Relaxed structures from a DFT study of C on Si's site at the 90° Shockley partial in Si (Fd-3m)

They can include metastable forms and reference structures, such as a clean host or a free molecule. Learned potentials proposed many of the starting structures, and made any amorphous part.

The defect in the dipole's cell (CSi575), relaxed in r2SCAN:
576
Lattice="18.8602 -18.9094 0.0129 21.0645 18.9094 -0.0214 0 0 15.3992" pbc="T T T"
Si 19.637 -16.148 0.02
Si 21.826 -15.344 0.02
Si 15.068 -12.997 0.015
Si 21.74 -12.984 0.014
Si 17.29 -12.202 0.016
Si 23.927 -12.149 0.012
Si 10.547 -9.866 0.014
Si 17.261 -9.837 0.012
Si 23.912 -9.802 0.008
Si 19.487 -9.051 0.011
Si 19.52 -6.69 0.011
Si 26.16 -6.657 -0.001
Si 8.257 -5.885 0.01
Si 15.07 -5.896 0.005
Si 21.749 -5.9 0.007
Si 28.381 -5.858 0.021
Si 15.17 -3.529 0.003
Si 21.855 -3.541 0.007
Si 28.471 -3.484 0.033
Si 3.674 -2.759 0.021
Si 17.445 -2.754 0.003
Si 24.089 -2.751 0
Si 17.744 -0.404 0.012
Si 36.672 -0.424 -0.001
Si 1.065 0.396 0.033
Si 20.262 2.749 0.004
Si 34.022 2.711 0.013
Si 7.336 2.792 0.001
Si 13.743 2.897 0.015
Si 22.512 3.544 0.003
Si 36.229 3.55 0.006
Si 15.953 3.608 0.006
Si 29.361 5.822 0.023
Si 16.013 5.945 0.009
Si 22.617 5.902 0.003
Si 31.604 6.643 -0.003
Si 18.225 6.712 0.002
Si 24.862 6.675 0.005
Si 24.892 9.042 0.003
Si 11.642 9.064 -0.009
Si 18.245 9.059 0.006
Si 13.846 9.828 0.025
Si 20.454 9.849 -0.001
Si 27.129 9.821 0.015
Si 20.418 12.204 -0.003
Si 27.102 12.198 0.002
Si 16.018 12.939 -0.005
Si 22.627 12.993 -0.004
Si 22.53 15.352 -0.006
Si 18.095 16.127 -0.002
Si 3.335 -0.4 0.082
Si 7.624 0.428 0.072
Si 29.335 3.425 0.065
Si 13.824 12.16 0.059
Si 30.671 -2.561 0.245
Si 13.351 0.614 0.262
C 31.154 -0.667 0.652
Si 11.135 0.617 1.253
Si 33.051 -0.631 1.508
Si 11.719 -3.424 1.806
Si 27.715 -0.449 1.827
Si 10.577 2.869 1.759
Si 16.319 -16.148 1.944
Si 18.52 -15.345 1.946
Si 18.42 -12.989 1.939
Si 25.022 -12.956 1.922
Si 13.896 -12.253 1.937
Si 20.628 -12.196 1.937
Si 13.893 -9.861 1.93
Si 20.599 -9.84 1.932
Si 27.186 -9.814 1.905
Si 16.133 -9.061 1.939
Si 29.402 -9.088 1.922
Si 9.43 -9.045 1.943
Si 22.808 -9.039 1.933
Si 29.395 -6.766 1.925
Si 16.168 -6.684 1.941
Si 22.841 -6.689 1.929
Si 9.434 -6.639 1.93
Si 18.416 -5.905 1.937
Si 25.057 -5.904 1.923
Si 11.686 -5.824 1.869
Si 25.149 -3.556 1.922
Si 4.829 -3.538 1.95
Si 18.522 -3.541 1.94
Si 33.71 -2.859 1.907
Si 27.366 -2.786 1.95
Si 14.058 -2.7 1.908
Si 20.775 -2.749 1.929
Si 21.055 -0.398 1.912
Si 23.327 0.392 1.859
Si 37.687 0.401 1.923
Si 23.623 2.741 1.917
Si 4.071 2.761 1.934
Si 16.967 2.759 1.936
Si 32.74 3.399 1.917
Si 19.195 3.548 1.932
Si 25.916 3.489 1.913
Si 6.223 3.61 1.905
Si 12.711 3.733 1.921
Si 32.721 5.808 1.915
Si 19.296 5.903 1.929
Si 25.988 5.864 1.919
Si 12.733 6.04 1.931
Si 14.947 6.744 1.935
Si 21.522 6.697 1.928
Si 8.34 6.772 1.86
Si 28.268 9.02 1.94
Si 14.95 9.073 1.947
Si 21.554 9.057 1.927
Si 17.15 9.85 1.932
Si 23.78 9.842 1.926
Si 17.113 12.193 1.931
Si 23.752 12.208 1.924
Si 19.306 12.987 1.925
Si 25.977 13.004 1.927
Si 19.205 15.336 1.919
Si 21.39 16.142 1.918
Si 21.063 18.499 1.931
Si 31.58 -5.995 2.002
Si 7.053 -2.707 1.957
Si 14.532 -0.371 2.01
Si 30.025 0.18 2.027
Si 4.468 0.413 2.002
Si 16.752 0.404 1.961
Si 30.432 2.561 1.988
Si 28.252 6.617 1.961
Si 31.554 -3.668 2.086
Si 6.784 -0.34 2.107
Si 11.232 -0.34 3.463
Si 34.114 0.301 3.587
Si 26.592 0.364 3.722
Si 9.465 3.686 3.694
Si 26.089 -9.067 3.839
Si 12.775 -9.034 3.847
Si 26.096 -6.74 3.849
Si 12.792 -6.633 3.825
Si 21.862 -3.545 3.848
Si 24.092 -2.753 3.842
Si 10.657 -2.648 3.754
Si 24.353 -0.403 3.794
Si 36.486 -0.421 3.752
Si 1.089 0.403 3.848
Si 33.965 2.679 3.814
Si 13.684 2.786 3.827
Si 22.529 3.539 3.844
Si 36.192 3.517 3.834
Si 22.63 5.903 3.847
Si 9.448 6.012 3.763
Si 24.878 6.678 3.844
Si 24.91 9.055 3.846
Si 27.145 12.246 3.848
Si 22.617 12.983 3.847
Si 22.512 15.34 3.842
Si 18.091 16.156 3.83
Si 19.642 -16.146 3.87
Si 21.828 -15.342 3.871
Si 15.055 -13.022 3.857
Si 21.731 -12.991 3.862
Si 17.28 -12.219 3.861
Si 23.924 -12.193 3.857
Si 10.546 -9.877 3.862
Si 17.261 -9.852 3.858
Si 23.89 -9.849 3.855
Si 19.488 -9.06 3.857
Si 19.526 -6.699 3.855
Si 28.31 -6.039 3.853
Si 15.055 -5.869 3.864
Si 21.753 -5.901 3.853
Si 8.32 -5.806 3.864
Si 28.34 -3.734 3.858
Si 34.79 -3.578 3.866
Si 15.13 -3.491 3.869
Si 8.307 -3.389 3.855
Si 3.649 -2.77 3.866
Si 17.425 -2.74 3.866
Si 3.324 -0.408 3.873
Si 17.731 -0.39 3.922
Si 13.43 0.428 3.901
Si 20.007 0.397 3.872
Si 20.276 2.75 3.854
Si 27.003 2.69 3.862
Si 7.291 2.894 3.856
Si 29.351 3.348 3.947
Si 15.901 3.558 3.857
Si 29.371 5.77 3.894
Si 15.99 5.911 3.86
Si 31.608 6.626 3.851
Si 18.207 6.69 3.853
Si 11.64 6.78 3.85
Si 18.234 9.041 3.852
Si 11.635 9.102 3.856
Si 13.849 9.836 3.873
Si 20.443 9.838 3.853
Si 27.151 9.851 3.856
Si 13.828 12.164 3.902
Si 20.409 12.194 3.85
Si 16.005 12.982 3.851
Si 30.48 -2.894 4.039
Si 7.695 0.603 4.124
Si 29.984 -0.622 4.402
Si 9.901 0.608 5.124
Si 27.769 -0.608 5.473
Si 10.442 2.853 5.627
Si 11.709 -3.434 5.739
Si 33.405 -0.423 5.698
Si 37.645 0.388 5.683
Si 8.354 6.75 5.714
Si 21.066 18.508 5.731
Si 16.287 -16.159 5.783
Si 18.497 -15.36 5.791
Si 18.407 -13 5.789
Si 25.02 -12.944 5.796
Si 13.936 -12.212 5.782
Si 20.617 -12.208 5.788
Si 20.588 -9.851 5.785
Si 13.914 -9.834 5.769
Si 27.192 -9.827 5.76
Si 9.429 -9.054 5.788
Si 22.796 -9.056 5.779
Si 29.397 -9.062 5.795
Si 16.15 -9.049 5.781
Si 9.432 -6.65 5.785
Si 16.183 -6.68 5.777
Si 22.824 -6.708 5.78
Si 29.396 -6.74 5.804
Si 18.43 -5.903 5.779
Si 25.036 -5.934 5.773
Si 11.68 -5.833 5.763
Si 4.814 -3.556 5.782
Si 25.11 -3.596 5.772
Si 18.541 -3.544 5.777
Si 27.324 -2.881 5.761
Si 33.698 -2.783 5.789
Si 7.022 -2.71 5.771
Si 14.019 -2.694 5.818
Si 20.795 -2.748 5.775
Si 21.098 -0.4 5.78
Si 4.306 0.406 5.824
Si 16.593 0.411 5.844
Si 23.353 0.397 5.753
Si 23.616 2.748 5.774
Si 4.073 2.772 5.784
Si 16.955 2.755 5.785
Si 19.192 3.541 5.776
Si 25.892 3.514 5.774
Si 32.85 3.494 5.778
Si 6.231 3.63 5.801
Si 12.655 3.588 5.753
Si 12.699 5.935 5.761
Si 19.295 5.9 5.776
Si 25.981 5.881 5.775
Si 32.781 5.87 5.771
Si 28.243 6.629 5.796
Si 14.911 6.707 5.782
Si 21.524 6.687 5.773
Si 14.929 9.049 5.797
Si 21.553 9.048 5.774
Si 28.265 9.024 5.78
Si 17.137 9.828 5.772
Si 23.78 9.831 5.773
Si 17.107 12.173 5.764
Si 23.747 12.196 5.769
Si 19.295 12.993 5.769
Si 25.97 12.987 5.772
Si 19.198 15.351 5.762
Si 21.389 16.148 5.763
Si 31.6 -6.001 5.852
Si 31.582 -3.682 5.921
Si 6.518 -0.375 5.885
Si 14.269 -0.332 5.946
Si 30.632 2.655 5.89
Si 31.217 0.347 6.15
Si 9.808 -0.373 7.311
Si 26.841 0.321 7.522
Si 10.405 -2.682 7.596
Si 24.498 -0.412 7.631
Si 34.51 0.378 7.59
Si 9.461 3.677 7.587
Si 9.439 6 7.641
Si 19.629 -16.151 7.718
Si 21.819 -15.35 7.719
Si 15.069 -12.997 7.714
Si 21.733 -12.992 7.713
Si 17.29 -12.202 7.716
Si 23.918 -12.161 7.712
Si 10.55 -9.87 7.715
Si 17.262 -9.836 7.712
Si 23.897 -9.819 7.708
Si 12.785 -9.055 7.697
Si 19.489 -9.05 7.71
Si 26.104 -9.037 7.685
Si 12.815 -6.668 7.674
Si 19.524 -6.689 7.71
Si 26.128 -6.697 7.7
Si 8.257 -5.888 7.71
Si 15.072 -5.896 7.704
Si 21.754 -5.898 7.706
Si 28.338 -5.93 7.724
Si 28.385 -3.585 7.732
Si 34.802 -3.63 7.685
Si 8.181 -3.513 7.699
Si 15.173 -3.529 7.702
Si 21.867 -3.539 7.705
Si 3.67 -2.759 7.718
Si 17.449 -2.754 7.702
Si 24.106 -2.75 7.697
Si 17.752 -0.404 7.706
Si 36.713 -0.409 7.665
Si 1.049 0.392 7.726
Si 19.997 0.397 7.683
Si 20.268 2.748 7.701
Si 27.039 2.684 7.667
Si 34.01 2.708 7.711
Si 7.336 2.791 7.702
Si 13.742 2.9 7.715
Si 22.521 3.539 7.7
Si 36.219 3.549 7.704
Si 15.951 3.615 7.706
Si 29.368 5.813 7.724
Si 22.622 5.898 7.7
Si 16.009 5.954 7.71
Si 31.611 6.637 7.697
Si 11.643 6.744 7.683
Si 18.223 6.716 7.7
Si 24.869 6.67 7.702
Si 24.894 9.038 7.701
Si 11.64 9.067 7.693
Si 18.241 9.064 7.701
Si 13.846 9.831 7.73
Si 27.135 9.806 7.712
Si 20.451 9.852 7.697
Si 20.413 12.208 7.695
Si 27.104 12.189 7.7
Si 16.015 12.945 7.689
Si 22.624 12.995 7.694
Si 22.525 15.355 7.691
Si 18.097 16.137 7.692
Si 3.324 -0.401 7.779
Si 7.621 0.427 7.773
Si 29.342 3.417 7.757
Si 13.823 12.162 7.768
Si 30.594 -2.858 7.876
Si 13.349 0.616 7.961
Si 31.12 -0.614 8.359
Si 11.134 0.618 8.953
Si 33.326 -0.604 9.346
Si 11.719 -3.426 9.504
Si 23.338 0.388 9.549
Si 10.577 2.87 9.459
Si 16.313 -16.146 9.644
Si 18.516 -15.347 9.646
Si 18.418 -12.989 9.639
Si 25.021 -12.958 9.622
Si 13.895 -12.256 9.639
Si 20.626 -12.198 9.637
Si 13.893 -9.864 9.63
Si 20.597 -9.841 9.633
Si 27.185 -9.816 9.607
Si 16.133 -9.062 9.639
Si 29.403 -9.089 9.628
Si 9.431 -9.049 9.643
Si 22.806 -9.04 9.634
Si 29.399 -6.768 9.637
Si 16.169 -6.685 9.64
Si 22.838 -6.689 9.632
Si 9.434 -6.642 9.63
Si 18.418 -5.905 9.636
Si 25.054 -5.906 9.627
Si 11.686 -5.826 9.568
Si 25.151 -3.554 9.629
Si 4.826 -3.539 9.647
Si 18.526 -3.541 9.637
Si 33.741 -2.891 9.627
Si 14.059 -2.7 9.605
Si 20.781 -2.75 9.627
Si 21.062 -0.399 9.604
Si 27.65 -0.43 9.597
Si 37.68 0.402 9.628
Si 23.63 2.737 9.616
Si 4.068 2.76 9.634
Si 16.969 2.76 9.632
Si 32.731 3.385 9.633
Si 19.197 3.548 9.628
Si 25.924 3.483 9.613
Si 6.221 3.608 9.605
Si 12.71 3.734 9.621
Si 32.72 5.798 9.621
Si 19.297 5.904 9.625
Si 25.992 5.859 9.619
Si 12.732 6.043 9.632
Si 21.523 6.696 9.623
Si 8.339 6.77 9.562
Si 14.945 6.752 9.64
Si 28.271 9.008 9.643
Si 21.553 9.057 9.624
Si 23.78 9.842 9.623
Si 17.149 9.851 9.629
Si 17.112 12.192 9.627
Si 23.75 12.208 9.622
Si 19.303 12.991 9.624
Si 25.976 13.001 9.623
Si 19.205 15.342 9.616
Si 21.39 16.144 9.617
Si 21.057 18.501 9.634
Si 31.59 -6 9.733
Si 27.369 -2.785 9.665
Si 7.05 -2.707 9.656
Si 14.534 -0.371 9.705
Si 4.457 0.411 9.701
Si 16.754 0.404 9.654
Si 28.259 6.601 9.671
Si 14.946 9.083 9.658
Si 31.569 -3.676 9.816
Si 6.776 -0.341 9.806
Si 30.394 2.634 9.751
Si 29.851 0.329 10.085
Si 11.234 -0.341 11.161
Si 34.189 0.332 11.388
Si 9.465 3.687 11.395
Si 26.09 -9.065 11.54
Si 12.773 -9.037 11.547
Si 12.792 -6.635 11.524
Si 24.085 -2.758 11.549
Si 10.658 -2.648 11.452
Si 24.299 -0.406 11.516
Si 36.519 -0.418 11.498
Si 26.513 0.373 11.461
Si 33.972 2.699 11.535
Si 13.685 2.785 11.526
Si 22.528 3.538 11.54
Si 36.199 3.526 11.541
Si 22.629 5.903 11.544
Si 9.448 6.013 11.465
Si 24.878 6.678 11.541
Si 18.235 9.04 11.55
Si 24.909 9.055 11.544
Si 20.409 12.195 11.548
Si 27.144 12.247 11.545
Si 22.616 12.984 11.546
Si 22.511 15.341 11.543
Si 18.102 16.151 11.54
Si 19.64 -16.147 11.57
Si 21.827 -15.343 11.571
Si 15.058 -13.016 11.56
Si 21.731 -12.991 11.562
Si 17.282 -12.216 11.562
Si 23.924 -12.192 11.557
Si 10.545 -9.88 11.564
Si 17.261 -9.851 11.559
Si 23.891 -9.849 11.555
Si 19.487 -9.06 11.558
Si 19.524 -6.7 11.556
Si 26.097 -6.737 11.552
Si 28.311 -6.032 11.561
Si 15.054 -5.87 11.562
Si 21.749 -5.903 11.556
Si 8.32 -5.806 11.562
Si 28.337 -3.726 11.577
Si 34.818 -3.613 11.571
Si 15.13 -3.492 11.567
Si 21.857 -3.548 11.551
Si 8.307 -3.389 11.553
Si 3.648 -2.769 11.565
Si 17.425 -2.741 11.563
Si 3.316 -0.408 11.576
Si 17.73 -0.39 11.616
Si 1.078 0.401 11.557
Si 13.433 0.427 11.598
Si 20.004 0.398 11.564
Si 20.275 2.75 11.551
Si 26.992 2.692 11.578
Si 7.291 2.895 11.556
Si 15.903 3.556 11.554
Si 29.364 5.778 11.635
Si 15.992 5.909 11.558
Si 31.603 6.622 11.557
Si 18.208 6.69 11.55
Si 11.64 6.781 11.553
Si 11.636 9.103 11.562
Si 13.847 9.846 11.593
Si 20.444 9.838 11.55
Si 27.15 9.852 11.554
Si 13.826 12.178 11.639
Si 16.015 12.958 11.562
Si 29.343 3.36 11.728
Si 30.466 -2.856 11.761
Si 7.695 0.603 11.822
Si 29.929 -0.616 12.349
Si 9.902 0.607 12.821
Si 27.677 -0.604 13.216
Si 10.442 2.852 13.326
Si 11.709 -3.434 13.438
Si 33.386 -0.456 13.442
Si 37.644 0.386 13.428
Si 8.356 6.757 13.415
Si 16.292 -16.158 13.489
Si 18.501 -15.359 13.493
Si 18.409 -13 13.49
Si 25.023 -12.939 13.496
Si 13.925 -12.224 13.484
Si 20.619 -12.208 13.489
Si 20.588 -9.851 13.486
Si 13.907 -9.843 13.47
Si 27.198 -9.817 13.461
Si 16.144 -9.054 13.481
Si 22.797 -9.057 13.48
Si 9.427 -9.049 13.488
Si 29.403 -9.049 13.498
Si 16.178 -6.684 13.477
Si 22.821 -6.711 13.482
Si 29.406 -6.722 13.509
Si 9.432 -6.647 13.484
Si 18.424 -5.906 13.479
Si 25.032 -5.937 13.477
Si 11.68 -5.832 13.462
Si 4.814 -3.555 13.481
Si 25.099 -3.604 13.483
Si 18.534 -3.546 13.477
Si 27.307 -2.884 13.48
Si 20.785 -2.75 13.476
Si 33.724 -2.802 13.483
Si 7.023 -2.71 13.47
Si 14.019 -2.694 13.516
Si 21.069 -0.4 13.485
Si 4.309 0.407 13.524
Si 16.595 0.409 13.542
Si 23.308 0.403 13.465
Si 4.076 2.774 13.483
Si 16.956 2.753 13.482
Si 23.603 2.753 13.478
Si 19.191 3.54 13.473
Si 25.879 3.522 13.481
Si 32.835 3.469 13.498
Si 6.233 3.633 13.5
Si 12.656 3.585 13.452
Si 12.701 5.931 13.461
Si 19.295 5.9 13.475
Si 25.973 5.888 13.478
Si 32.765 5.853 13.476
Si 14.913 6.699 13.483
Si 21.523 6.687 13.471
Si 28.23 6.654 13.51
Si 14.934 9.039 13.5
Si 21.554 9.048 13.472
Si 28.258 9.041 13.486
Si 17.142 9.819 13.476
Si 23.78 9.831 13.471
Si 17.116 12.161 13.473
Si 23.748 12.197 13.468
Si 19.301 12.988 13.472
Si 25.97 12.989 13.47
Si 19.205 15.346 13.469
Si 21.393 16.146 13.47
Si 21.066 18.507 13.455
Si 31.591 -5.932 13.582
Si 6.519 -0.374 13.584
Si 14.27 -0.332 13.644
Si 31.568 -3.585 13.676
Si 30.641 2.549 13.683
Si 31.225 0.188 14.191
Si 9.81 -0.372 15.009
Si 26.775 0.326 15.232
Si 10.406 -2.681 15.295
Si 24.454 -0.409 15.336
Si 34.452 0.37 15.322
Si 9.462 3.677 15.286
Si 9.439 6 15.34
Si 12.783 -9.054 15.396
Si 26.122 -9.007 15.384
Si 12.814 -6.668 15.373
Si 34.8 -3.637 15.393
Si 8.182 -3.511 15.398
Si 19.984 0.399 15.392
Si 27.027 2.687 15.37
Si 11.644 6.742 15.381
